Relaxed structures from a DFT study of one CO molecule in hydrogenated amorphous silicon, with 10% H (modelled as H12Si108)

They can include metastable forms, forms that only their symmetry keeps from distorting, and reference structures, such as a clean host or a free molecule. Many lattices were held, and may come from another functional. Learned potentials proposed many of the starting structures, and made any amorphous part.

A cell of the film with one added CO (1 C, 12 H, 1 O and 108 Si atoms), relaxed in r2SCAN+rVV10:
122
Lattice="13.5731 0.2809 -0.1255 0.2768 13.2642 -0.0296 -0.1275 -0.0315 12.9481" pbc="T T T"
Si 12.985 11.545 -0.021
Si 0.366 1.583 0.093
Si 2.995 10.113 0.126
H 12.983 10.066 0.116
H 11.307 1.016 0.17
Si 1.524 3.532 0.371
Si 7.255 3.42 0.478
Si 10.783 2.333 0.639
H 12.439 7.893 0.604
O 10.753 10.591 0.64
H 11.898 3.313 0.717
Si 8.689 8.631 1.107
Si 6.778 7.249 1.181
Si 0.258 7.335 1.191
Si 8.913 12.842 1.201
Si 3.382 2.357 1.287
Si 7.04 1.246 1.422
Si 7.594 10.768 1.397
C 10.297 10.796 1.703
Si 0.847 5.172 1.905
Si 3.102 5.81 1.903
H 11.879 5.794 1.881
Si 7.412 5.116 2.026
Si 2.944 11.349 2.158
Si 12.854 12.386 2.173
Si 0.216 0.839 2.396
Si 2.614 0.483 2.509
H 11.624 9.185 2.632
Si 10.418 1.958 2.872
Si 10.338 8.452 2.854
Si 10.543 12.847 2.872
Si 3.917 3.94 2.964
Si 1.064 8.535 3.03
Si 11.141 6.271 3.085
Si 5.659 8.074 3.124
Si 3.316 7.655 3.267
Si 0.923 10.823 3.324
Si 6.505 10.241 3.443
Si 9.24 5.14 3.542
Si 6.512 0.756 3.645
Si 12.569 2.456 3.788
Si 5.953 4.571 3.769
Si 4.418 11.067 3.936
Si 0.27 4.178 4.059
Si 4.303 0.112 4.204
Si 9.075 2.996 4.46
Si 8.791 12.771 4.534
Si 6.797 2.739 4.838
Si 2.515 4.095 4.885
Si 6.327 6.614 4.856
Si 12.56 6.139 4.959
Si 0.554 7.525 5.039
Si 9.557 8.883 5.032
Si 8.614 6.667 5.176
Si 2.651 6.54 5.257
Si 7.952 10.632 5.265
Si 1.172 11.107 5.678
Si 9.616 1.181 5.87
Si 11.955 1.472 5.895
Si 3.431 10.385 5.96
Si 4.416 0.687 6.459
Si 13.681 9.47 6.482
Si 11.345 9.012 6.609
Si 3.034 2.629 6.688
Si 3.533 8.122 6.731
Si 0.357 13.062 6.791
Si 5.567 7.178 6.94
Si 6.182 2.16 7.082
Si 11.62 6.707 7.074
Si 9.404 5.949 7.225
Si 6.85 10.786 7.418
Si 4.617 11.764 7.478
Si 1.359 1.563 7.814
Si 8.396 1.803 7.775
Si 11.553 2.64 7.934
Si 4.522 3.439 8.284
Si 9.539 3.815 8.29
Si 6.576 8.661 8.396
Si 4.795 5.748 8.638
Si 8.701 7.713 8.61
Si 10.223 9.555 8.589
Si 0.888 8.478 8.809
Si 8.614 11.304 8.894
Si 13.453 12.756 8.881
Si 13.531 3.169 9.015
Si 3.163 7.6 8.979
Si 12.776 7.173 9.146
Si 8.938 0.289 9.455
Si 3.343 11.597 9.47
Si 11.285 0.853 9.557
Si 1.696 0.253 9.676
Si 1.15 10.636 9.736
Si 0.254 4.98 10.134
Si 4.965 8.579 10.256
Si 9.747 4.557 10.536
Si 6.36 5.626 10.47
Si 11.314 8.633 10.465
Si 3.955 3.006 10.587
Si 8.51 6.53 10.584
Si 7.596 1.462 11.035
Si 12.515 2.254 10.993
H 12.304 9.511 11.145
Si 8.314 10.471 11.075
Si 6.173 3.45 11.235
Si 11.971 4.529 11.253
H 1.147 8.261 11.295
Si 4.411 10.545 11.34
Si 2.26 4.54 11.396
H 9.454 11.269 11.623
Si 9.275 8.375 11.777
Si 1.866 0.301 11.962
Si 5.423 7.035 12.048
Si 1.32 11.388 11.984
H 11.813 12.013 11.986
Si 8.998 2.974 12.142
Si 3.95 1.286 12.19
Si 6.447 11.225 12.277
Si 6.053 0.288 12.41
H 11.937 5.11 12.629
Si 3.291 6.282 12.588
Si 1.774 8.024 12.641
H 9.399 12.823 12.789

A cell of the film with one added CO (1 C, 12 H, 1 O and 108 Si atoms), relaxed in r2SCAN+rVV10:
122
Lattice="13.0923 -0.1068 0.4186 -0.1023 13.1515 -0.1951 0.4196 -0.1973 13.6696" pbc="T T T"
H 3.466 3.298 0.348
Si 9.195 2.645 0.425
Si 2.076 5.992 0.365
H 6.926 0.466 0.452
Si 12.292 4.699 0.597
Si 4.515 8.487 0.642
Si 8.834 10.15 0.567
Si 4.949 10.784 0.658
Si 9.52 12.301 1.128
Si 5.885 5.05 1.347
Si 11.368 2.689 1.381
Si 3.575 4.366 1.382
Si 0.16 6.329 1.709
Si 3.105 11.761 1.714
Si 11.78 12.343 1.735
Si 6.842 10.59 1.844
Si 7.864 3.863 1.897
Si 9.302 5.777 2.039
Si 7.814 7.528 1.984
Si 12.925 10.197 1.952
Si 9.672 8.935 2.348
Si 11.89 8.192 2.612
Si 4.315 7.933 2.922
Si 8.077 12.169 2.917
Si 1.464 10.794 3.128
Si 3.315 0.647 3.151
Si 6.108 6.504 3.176
Si 2.818 3.039 3.309
Si 11.686 2.563 3.717
Si 5.845 9.505 3.721
Si 0.774 5.999 3.98
Si 1.215 12.978 3.974
Si 12.135 0.236 4.056
Si 7.793 2.945 4.086
Si 9.271 10.532 4.08
Si 0.602 3.631 4.224
Si 10.021 5.997 4.355
Si 7.362 0.67 4.505
Si 2.743 7.353 4.562
Si 5.044 0.148 4.815
Si 11.977 7.288 4.797
Si 9.919 3.714 4.872
Si 1.595 9.349 4.992
Si 7.715 9.179 5.175
Si 4.916 11.029 5.271
Si 10.637 12.052 5.259
Si 3.829 3.331 5.416
Si 6.194 3.827 5.547
Si 6.359 6.117 5.463
Si 8.505 7.102 5.88
Si 1.981 12.81 6.157
Si 8.786 0.056 6.295
Si 4.305 6.86 6.413
Si 2.876 10.676 6.378
Si 3.886 1.222 6.525
Si 12.66 8.76 6.521
Si 6.421 10.177 6.835
Si 12.921 3.355 6.943
Si 11.629 10.879 7.046
Si 10.556 3.538 7.102
Si 3.132 4.893 7.055
Si 8.972 1.917 7.705
Si 6.953 3.231 7.686
Si 7.91 11.687 7.7
Si 0.884 5.232 7.771
Si 13.217 12.459 7.894
Si 5.442 8.35 7.994
Si 9.221 7.907 8.118
Si 9.664 10.265 8.266
Si 13.064 1.573 8.447
Si 5.163 1.908 8.38
Si 13.015 7.265 8.393
Si 2.461 10.179 8.686
H 4.538 6.219 8.81
Si 3.622 3.549 8.926
H 7.491 12.524 8.854
Si 10.291 4.71 9.143
Si 7.241 7.256 9.24
H 5.474 0.926 9.446
H 5.314 12.054 9.361
Si 1.652 2.442 9.476
Si 6.811 4.931 9.473
Si 10.918 6.915 9.471
Si 1.06 11.878 9.476
Si 1.346 8.275 9.609
Si 4.302 9.29 9.759
Si 9.204 1.584 9.987
Si 0.753 4.504 10.144
Si 4.503 5.412 10.087
Si 11.542 1.562 10.215
Si 5.628 11.048 10.41
H 3.688 0.318 10.487
H 7.099 10.809 10.451
Si 10.007 10.768 10.521
Si 8.585 3.87 10.552
Si 2.231 0.566 10.695
Si 11.629 3.761 10.825
Si 3.322 7.431 10.815
Si 12.288 11.053 11.102
Si 9.399 -0.22 11.505
Si 7.331 7.886 11.601
H 6.269 8.932 11.766
Si 13.057 8.961 11.839
O 5.33 2.487 11.881
Si 11.121 7.544 11.899
Si 11.723 0.041 12.047
Si 9.339 9.061 12.055
C 6.396 2.599 12.269
Si 9.921 4.066 12.439
Si 1.476 4.466 12.4
Si 4.83 11.78 12.44
H 2.115 3.117 12.475
H 5.246 0.056 12.924
Si 1.931 0.547 12.982
Si 3.04 7.83 13.101
Si 1.404 9.534 13.228
Si 2.608 11.558 13.189
Si 8.763 0.337 13.638
Si 10.882 5.809 13.603
H 2.929 1.373 13.721
Si 6.806 6.9 13.768
Si 12.815 0.651 14.024

A cell of the film with one added CO (1 C, 12 H, 1 O and 108 Si atoms), relaxed in r2SCAN+rVV10:
122
Lattice="13.0923 -0.1068 0.4186 -0.1023 13.1515 -0.1951 0.4196 -0.1973 13.6696" pbc="T T T"
Si 6.384 7.129 0.107
H 3.382 3.413 0.33
H 7.043 0.192 0.399
Si 9.164 2.623 0.44
Si 2.041 6.046 0.379
O 5.267 1.942 0.569
Si 12.28 4.687 0.605
Si 4.519 8.526 0.647
Si 8.842 10.145 0.57
Si 4.959 10.832 0.65
Si 9.573 12.275 1.145
Si 5.866 5.092 1.348
Si 11.351 2.676 1.384
Si 3.539 4.439 1.396
C 5.479 1.496 1.598
Si 0.126 6.335 1.715
Si 3.11 11.778 1.724
Si 11.819 12.334 1.746
Si 6.85 10.608 1.841
Si 7.846 3.884 1.9
Si 9.297 5.781 2.042
Si 7.814 7.538 1.994
Si 12.944 10.191 1.962
Si 9.667 8.939 2.361
Si 11.88 8.2 2.625
Si 4.311 7.958 2.923
Si 8.092 12.18 2.912
Si 1.475 10.799 3.14
Si 3.305 0.65 3.188
Si 6.104 6.525 3.181
Si 2.807 3.054 3.32
Si 11.678 2.558 3.719
Si 5.844 9.525 3.722
Si 0.764 6.001 3.98
Si 1.201 12.977 3.994
Si 12.13 0.233 4.068
Si 7.781 2.945 4.087
Si 9.268 10.537 4.087
Si 0.59 3.634 4.226
Si 10.017 5.996 4.358
Si 7.357 0.668 4.507
Si 2.74 7.35 4.557
Si 5.042 0.142 4.843
Si 11.97 7.29 4.806
Si 9.91 3.713 4.874
Si 1.595 9.344 4.998
Si 7.71 9.18 5.175
Si 4.916 11.027 5.29
Si 10.633 12.05 5.269
Si 3.824 3.32 5.43
Si 6.352 6.111 5.462
Si 6.187 3.821 5.554
Si 8.498 7.101 5.878
Si 1.983 12.801 6.171
Si 8.781 0.05 6.296
Si 4.298 6.847 6.408
Si 2.876 10.665 6.386
Si 12.66 8.758 6.529
Si 3.885 1.214 6.552
Si 6.42 10.164 6.846
Si 12.915 3.355 6.944
Si 10.549 3.534 7.105
Si 3.129 4.885 7.066
Si 11.63 10.876 7.05
Si 8.969 1.91 7.704
Si 6.948 3.226 7.693
Si 7.909 11.678 7.703
Si 0.878 5.227 7.778
Si 13.217 12.452 7.907
Si 5.442 8.324 7.984
Si 9.215 7.895 8.118
Si 9.664 10.253 8.26
Si 13.073 1.572 8.442
Si 5.163 1.906 8.407
Si 13.01 7.258 8.399
Si 2.462 10.165 8.689
H 4.529 6.209 8.825
Si 3.618 3.544 8.942
H 7.494 12.516 8.858
Si 10.279 4.699 9.153
Si 7.238 7.242 9.245
H 5.306 12.018 9.336
H 5.484 0.938 9.486
Si 1.645 2.442 9.485
Si 6.801 4.917 9.488
Si 10.911 6.905 9.475
Si 1.07 11.867 9.484
Si 1.343 8.265 9.617
Si 4.301 9.255 9.743
Si 9.214 1.575 9.981
Si 4.498 5.404 10.103
Si 11.554 1.564 10.207
Si 0.746 4.504 10.154
H 7.102 10.783 10.424
Si 5.627 11.003 10.377
H 3.685 0.319 10.48
Si 10.027 10.744 10.511
Si 8.573 3.851 10.558
Si 2.229 0.565 10.699
Si 11.623 3.756 10.836
Si 3.318 7.42 10.823
Si 12.3 11.036 11.102
Si 9.343 12.91 11.274
Si 7.329 7.892 11.603
H 6.273 8.945 11.763
Si 13.057 8.949 11.849
Si 11.117 7.532 11.902
Si 11.759 0.038 12.026
Si 9.343 9.057 12.056
Si 1.47 4.493 12.411
Si 4.825 11.762 12.389
H 2.138 3.158 12.477
Si 9.909 4.043 12.45
H 5.242 0.055 12.723
Si 1.941 0.564 12.988
Si 3.047 7.861 13.103
Si 1.408 9.549 13.228
Si 2.616 11.571 13.19
Si 8.85 0.269 13.61
Si 10.87 5.796 13.605
H 2.935 1.401 13.721
Si 12.82 0.647 14.025

A cell of the film with one added CO (1 C, 12 H, 1 O and 108 Si atoms), relaxed in r2SCAN+rVV10:
122
Lattice="13.5812 -0.2064 0.2481 -0.2071 13.0532 -0.1402 0.2477 -0.1381 13.3765" pbc="T T T"
Si 1.175 11.124 0.075
Si 12.256 0.324 0.338
Si 8.39 11.319 0.622
Si 2.122 7.09 0.813
Si 4.782 9.831 0.843
H 1.93 3.152 0.927
H 6.084 4.308 0.927
H 10.384 5.151 1.013
Si 3.265 11.634 1.113
Si 4.066 0.84 1.229
Si 10.44 12.131 1.405
O 3.576 4.729 1.514
Si 0.029 0.963 1.932
Si 2.101 2.034 1.878
Si 8.189 2.121 1.859
C 2.77 5.469 1.995
Si 7.67 8.294 2.017
Si 3.893 8.088 2.131
Si 11.708 8.562 2.069
Si 6.73 10.528 2.056
Si 0.191 11.737 2.133
Si 0.294 7.666 2.336
Si 6.065 4.717 2.365
Si 10.103 5.245 2.482
Si 5.982 1.286 2.608
Si 9.873 0.791 2.876
Si 5.832 6.969 2.877
Si 9.792 7.528 2.95
Si 11.671 10.765 2.851
Si 8.192 4.119 3.134
Si 2.167 11.162 3.145
Si 11.961 1.808 3.53
Si 2.107 8.829 3.485
Si 6.262 12.297 3.55
Si 5.009 3.151 3.795
Si 11.801 4.162 3.765
Si -0.016 5.9 3.869
Si 2.681 2.926 3.97
Si 2.223 5.232 4.204
Si 8.404 12.633 4.333
Si 9.555 8.288 5.131
Si 11.486 11.517 5.066
Si 2.729 12.198 5.116
Si 5.902 6.482 5.215
Si 9.286 10.655 5.351
Si 8.583 4.48 5.497
Si 5.033 11.864 5.48
Si 12.081 0.772 5.624
Si 2.361 1.377 5.721
Si 2.513 8.645 5.813
Si 10.751 3.926 5.863
Si 5.447 4.171 5.901
Si 8.047 6.676 6.126
Si 12.905 6.662 6.172
Si 8.354 0.924 6.353
Si 11.518 8.45 6.449
Si 4.664 7.942 6.548
Si 12.854 10.428 6.538
Si 5.719 9.958 6.639
Si 1.666 10.717 6.552
Si 2.088 5.282 6.68
Si 0.279 1.605 6.764
Si 10.422 1.853 6.833
Si 7.27 2.998 6.768
Si 1.182 7.385 7.187
Si 7.937 10.293 7.263
Si 0.369 3.881 7.489
Si 12.009 4.978 7.454
Si 5.017 12.803 7.646
Si 4.104 4.838 7.746
Si 3.504 1.269 7.751
Si 8.153 12.45 7.99
Si 7.563 6.592 8.467
Si 12.197 11.503 8.518
Si 5.144 6.761 8.642
Si 4.678 10.682 8.633
Si 10.831 8.2 8.674
Si 2.345 10.769 8.811
Si 8.542 8.682 8.908
Si 13.652 0.362 9.148
Si 7.153 2.632 9.097
Si 10.158 12.536 9.087
Si 10.484 1.874 9.223
Si 4.073 2.995 9.151
Si 1.012 8.774 9.191
Si 2.278 0.147 9.448
Si 6.746 0.402 9.378
Si 11.16 6.011 9.392
H 5.714 3.24 9.558
Si 12.396 9.522 9.743
Si 0.331 4.035 9.836
Si 9.003 5.431 10.096
Si 12.473 2.022 10.405
Si 8.862 3.108 10.584
H 0.369 12.458 10.743
Si 5.728 10.481 10.763
Si 3.181 1.807 10.991
Si 12.858 5.725 11.001
Si 8.017 9.645 10.96
Si 9.66 11.4 11.045
Si 4.699 6.873 11.06
Si 1.101 7.431 11.093
H 8.756 6.208 11.354
Si 6.156 12.706 11.396
Si 1.884 3.689 11.546
H 5.957 6.216 11.55
Si 11.668 10.28 11.796
Si 2.726 5.896 11.955
Si 4.392 9.041 12.036
H 12.298 5.239 12.295
Si 13.428 11.725 12.282
Si 8.312 12.798 12.338
Si 4.932 1.274 12.442
H 5.765 2.521 12.487
H 11.374 7.256 12.545
Si 11.58 2.005 12.637
H 0.909 3.472 12.659
Si 2.058 8.877 12.708
Si 9.193 1.987 12.81
Si 11.066 8.544 13.23
Si 8.721 8.934 13.179
H 12.071 3.247 13.305

A cell of the film with one added CO (1 C, 12 H, 1 O and 108 Si atoms), relaxed in r2SCAN+rVV10:
122
Lattice="13.5812 -0.2064 0.2481 -0.2071 13.0532 -0.1402 0.2477 -0.1381 13.3765" pbc="T T T"
Si 1.181 11.131 0.082
Si 12.271 0.323 0.349
Si 8.397 11.314 0.63
Si 2.161 7.138 0.675
Si 4.77 9.824 0.866
H 5.755 4.202 1.023
H 10.444 5.139 1.028
H 2.169 3.408 1.086
Si 3.269 11.652 1.121
Si 4.061 0.87 1.255
Si 10.454 12.121 1.414
Si 0.076 1.05 1.903
Si 8.181 2.099 1.851
Si 2.159 2.168 1.924
Si 7.668 8.281 2.019
Si 11.748 8.539 2.048
Si 3.863 8.005 2.086
Si 6.731 10.514 2.061
Si 0.221 11.803 2.131
Si 0.349 7.563 2.294
Si 5.966 4.666 2.432
Si 10.113 5.24 2.484
Si 5.984 1.27 2.632
Si 5.811 6.931 2.85
Si 11.717 10.76 2.836
Si 9.885 0.79 2.872
Si 9.809 7.529 2.93
Si 8.169 4.109 3.09
Si 2.17 11.136 3.139
Si 11.972 1.817 3.522
Si 2.122 8.793 3.458
Si 6.266 12.278 3.555
Si 11.818 4.165 3.773
Si 4.975 3.1 3.867
Si 0.068 5.845 3.881
Si 2.661 2.996 4.058
Si 8.408 12.637 4.33
Si 2.326 5.318 4.435
Si 9.565 8.294 5.107
Si 11.497 11.506 5.053
Si 2.732 12.18 5.107
Si 5.893 6.486 5.19
Si 9.292 10.656 5.339
Si 8.574 4.478 5.463
Si 5.034 11.86 5.486
Si 12.081 0.763 5.612
Si 2.343 1.351 5.727
Si 10.741 3.916 5.848
Si 2.509 8.611 5.784
Si 5.425 4.195 5.926
Si 8.048 6.684 6.072
Si 12.917 6.668 6.128
Si 8.343 0.928 6.348
Si 11.521 8.444 6.437
Si 4.66 7.936 6.521
Si 12.859 10.418 6.532
Si 1.673 10.693 6.534
Si 5.712 9.951 6.641
Si 0.266 1.579 6.779
Si 10.42 1.843 6.821
Si 7.262 3.013 6.76
Si 2.027 5.246 6.795
Si 1.166 7.391 7.19
Si 7.935 10.286 7.249
Si 12.031 4.973 7.407
Si 0.34 3.841 7.549
Si 3.49 1.25 7.748
Si 5.015 12.799 7.653
Si 4.085 4.834 7.783
Si 8.142 12.443 7.977
Si 7.563 6.592 8.404
Si 12.185 11.491 8.507
Si 5.148 6.766 8.614
Si 4.673 10.676 8.634
Si 10.824 8.195 8.659
Si 2.336 10.77 8.801
Si 8.536 8.673 8.892
Si 7.163 2.633 9.094
Si 4.095 2.967 9.146
Si 10.145 12.524 9.072
Si 13.635 0.34 9.164
Si 10.473 1.86 9.208
Si 0.975 8.786 9.16
Si 11.188 6 9.327
Si 6.75 0.403 9.379
Si 2.269 0.145 9.451
H 5.725 3.229 9.569
Si 12.373 9.521 9.738
Si 0.277 3.989 9.884
Si 9.032 5.432 9.987
Si 12.436 1.975 10.43
Si 8.871 3.115 10.575
H 0.371 12.451 10.745
Si 5.728 10.483 10.759
Si 3.193 1.802 10.996
Si 12.826 5.711 10.996
Si 4.693 6.913 11.016
Si 8.014 9.63 10.953
Si 9.652 11.391 11.033
Si 1.07 7.433 11.055
H 8.867 6.337 11.162
Si 6.153 12.703 11.398
H 5.945 6.25 11.502
Si 1.878 3.673 11.553
Si 11.66 10.278 11.793
Si 2.724 5.895 11.886
Si 4.401 9.05 12.047
H 12.246 5.264 12.295
Si 13.428 11.716 12.282
Si 8.308 12.78 12.336
Si 4.937 1.271 12.459
H 5.774 2.515 12.483
H 11.357 7.258 12.52
Si 11.559 1.978 12.649
H 0.955 3.467 12.712
C 7.521 4.849 12.73
Si 2.04 8.88 12.678
Si 9.184 1.964 12.803
Si 11.064 8.538 13.224
Si 8.716 8.935 13.185
H 12.052 3.237 13.284
O 8.13 5.525 13.423

A cell of the film with one added CO (1 C, 12 H, 1 O and 108 Si atoms), relaxed in r2SCAN+rVV10:
122
Lattice="13.5812 -0.2064 0.2481 -0.2071 13.0532 -0.1402 0.2477 -0.1381 13.3765" pbc="T T T"
Si 1.186 11.142 0.082
Si 12.273 0.343 0.35
Si 8.411 11.313 0.627
Si 2.178 7.173 0.725
O 13.222 5.17 0.784
H 5.908 4.341 0.899
Si 4.782 9.835 0.865
H 2.224 3.399 1.046
H 10.385 5.159 1.019
Si 3.276 11.656 1.119
Si 4.069 0.87 1.246
C 13.256 4.159 1.318
Si 10.463 12.134 1.413
Si 8.187 2.106 1.847
Si 0.077 1.078 1.902
Si 2.171 2.174 1.905
Si 7.689 8.288 2.025
Si 3.889 8.037 2.116
Si 11.769 8.559 2.075
Si 6.743 10.522 2.053
Si 0.225 11.826 2.131
Si 6.02 4.717 2.347
Si 0.379 7.614 2.355
Si 10.103 5.258 2.487
Si 5.993 1.281 2.619
Si 11.723 10.782 2.845
Si 9.886 0.796 2.875
Si 5.837 6.954 2.867
Si 9.824 7.544 2.948
Si 8.174 4.122 3.085
Si 2.175 11.159 3.141
Si 11.969 1.825 3.538
Si 2.151 8.826 3.493
Si 6.267 12.284 3.549
Si 4.989 3.148 3.79
Si 11.813 4.176 3.788
Si 0.059 5.878 3.925
Si 2.675 3.017 4.033
Si 8.41 12.629 4.324
Si 2.314 5.328 4.446
Si 9.566 8.289 5.13
Si 11.495 11.511 5.063
Si 2.731 12.191 5.113
Si 5.907 6.494 5.206
Si 9.292 10.652 5.345
Si 8.557 4.475 5.461
Si 5.033 11.854 5.479
Si 12.076 0.766 5.621
Si 2.35 1.369 5.705
Si 2.518 8.618 5.812
Si 10.723 3.924 5.854
Si 5.424 4.2 5.885
Si 8.054 6.676 6.11
Si 12.904 6.673 6.175
Si 8.341 0.918 6.34
Si 4.664 7.93 6.546
Si 11.518 8.456 6.456
Si 12.862 10.421 6.538
Si 1.675 10.7 6.545
Si 5.711 9.947 6.64
Si 7.243 2.994 6.734
Si 0.272 1.591 6.768
Si 10.409 1.847 6.819
Si 2.017 5.244 6.803
Si 1.17 7.393 7.211
Si 7.931 10.285 7.253
Si 11.987 4.978 7.435
Si 0.312 3.85 7.552
Si 3.491 1.244 7.727
Si 5.009 12.783 7.651
Si 4.089 4.827 7.762
Si 8.139 12.441 7.978
Si 7.56 6.582 8.452
Si 12.189 11.49 8.511
Si 5.145 6.748 8.637
Si 4.671 10.662 8.636
Si 10.813 8.207 8.673
Si 2.337 10.764 8.812
Si 8.527 8.676 8.903
Si 13.646 0.338 9.146
Si 7.157 2.618 9.068
Si 4.129 2.955 9.113
Si 10.145 12.522 9.071
Si 10.467 1.857 9.2
Si 0.975 8.779 9.186
Si 2.278 0.139 9.438
Si 6.739 0.392 9.378
Si 11.135 6.014 9.355
H 5.747 3.248 9.551
Si 12.374 9.523 9.751
Si 0.265 3.989 9.888
Si 8.994 5.421 10.081
Si 12.435 1.96 10.406
Si 8.854 3.094 10.565
H 0.379 12.476 10.748
Si 5.727 10.462 10.762
Si 3.234 1.791 10.952
Si 12.797 5.713 10.98
Si 4.689 6.868 11.05
Si 8.022 9.632 10.963
Si 9.656 11.396 11.037
Si 1.054 7.42 11.086
H 8.75 6.194 11.343
Si 6.146 12.684 11.396
Si 1.906 3.639 11.511
H 5.929 6.183 11.546
Si 11.67 10.295 11.803
Si 2.702 5.883 11.93
Si 4.405 9.026 12.056
H 12.119 5.263 12.223
Si 13.437 11.738 12.284
Si 8.294 12.771 12.334
Si 4.945 1.265 12.45
H 5.791 2.504 12.469
H 11.406 7.275 12.545
Si 11.511 1.939 12.599
H 1.011 3.265 12.644
Si 2.039 8.882 12.692
Si 9.146 1.956 12.791
H 11.942 3.241 13.169
Si 11.094 8.553 13.244
Si 8.74 8.928 13.187

A cell of the film with one added CO (1 C, 12 H, 1 O and 108 Si atoms), relaxed in r2SCAN+rVV10:
122
Lattice="13.5812 -0.2064 0.2481 -0.2071 13.0532 -0.1402 0.2477 -0.1381 13.3765" pbc="T T T"
Si 1.242 11.137 0.085
C 8.166 5.866 0.172
Si 12.329 0.33 0.356
Si 8.449 11.334 0.638
Si 2.221 7.144 0.681
Si 4.83 9.832 0.872
H 5.793 4.197 1.033
H 2.228 3.415 1.091
H 10.585 5.122 1.057
Si 3.329 11.66 1.125
Si 4.122 0.879 1.261
Si 10.513 12.13 1.421
Si 8.242 2.104 1.85
Si 0.137 1.056 1.909
Si 2.219 2.176 1.93
Si 7.727 8.292 2.021
Si 3.923 8.013 2.091
Si 11.811 8.545 2.052
Si 6.787 10.525 2.071
Si 0.281 11.809 2.135
Si 0.409 7.568 2.301
Si 6.02 4.669 2.431
Si 10.199 5.239 2.498
Si 6.045 1.281 2.638
Si 11.777 10.766 2.841
Si 9.946 0.799 2.879
Si 5.87 6.935 2.853
Si 9.872 7.531 2.929
Si 8.234 4.118 3.08
Si 2.23 11.143 3.143
Si 12.034 1.819 3.532
Si 2.182 8.8 3.464
Si 6.325 12.289 3.562
Si 11.889 4.164 3.798
Si 5.038 3.11 3.875
Si 0.134 5.852 3.892
Si 2.724 3.005 4.064
Si 8.469 12.642 4.334
Si 2.393 5.328 4.444
Si 9.627 8.298 5.107
Si 11.555 11.51 5.059
Si 2.789 12.187 5.112
Si 5.954 6.491 5.196
Si 9.35 10.659 5.343
Si 8.638 4.486 5.46
Si 5.091 11.867 5.49
Si 12.14 0.765 5.622
Si 2.401 1.359 5.731
Si 2.569 8.617 5.79
Si 10.802 3.921 5.864
Si 5.485 4.202 5.933
Si 8.11 6.69 6.076
Si 12.977 6.674 6.137
Si 8.402 0.932 6.352
Si 11.58 8.449 6.442
Si 4.721 7.942 6.526
Si 12.917 10.423 6.539
Si 1.732 10.699 6.539
Si 5.77 9.958 6.646
Si 0.325 1.587 6.785
Si 10.479 1.847 6.83
Si 7.324 3.019 6.756
Si 2.087 5.254 6.803
Si 1.226 7.398 7.198
Si 7.994 10.291 7.253
Si 12.09 4.984 7.421
Si 0.397 3.848 7.557
Si 5.07 12.804 7.658
Si 3.546 1.256 7.754
Si 4.145 4.841 7.79
Si 8.201 12.447 7.981
Si 7.624 6.596 8.409
Si 12.243 11.5 8.512
Si 5.208 6.771 8.62
Si 4.73 10.681 8.639
Si 10.882 8.203 8.664
Si 2.394 10.776 8.806
Si 8.594 8.679 8.898
Si 7.226 2.635 9.089
Si 4.155 2.973 9.149
Si 10.203 12.531 9.078
Si 13.694 0.348 9.169
Si 10.532 1.866 9.217
Si 1.033 8.794 9.167
Si 11.246 6.01 9.339
Si 6.807 0.407 9.381
Si 2.327 0.152 9.457
H 5.787 3.231 9.563
Si 12.431 9.53 9.744
Si 0.335 3.998 9.892
Si 9.09 5.435 9.993
Si 12.496 1.983 10.436
Si 8.928 3.121 10.575
Si 5.785 10.49 10.765
H 0.426 12.458 10.75
Si 3.252 1.81 11.001
Si 12.885 5.72 11.006
Si 4.758 6.908 11.024
Si 8.07 9.64 10.957
Si 9.71 11.398 11.04
Si 1.129 7.44 11.062
H 8.915 6.335 11.171
Si 6.21 12.711 11.401
H 6.003 6.231 11.502
Si 1.937 3.68 11.559
Si 11.717 10.284 11.8
Si 2.782 5.902 11.89
Si 4.465 9.05 12.053
H 12.305 5.273 12.306
Si 13.485 11.723 12.288
Si 8.365 12.791 12.337
Si 4.996 1.281 12.464
H 5.833 2.526 12.488
H 11.405 7.265 12.525
Si 11.616 1.984 12.654
H 1.014 3.471 12.718
Si 2.102 8.885 12.683
Si 9.24 1.974 12.804
O 7.713 5.031 12.977
Si 11.12 8.544 13.232
Si 8.773 8.959 13.192
H 12.112 3.242 13.287
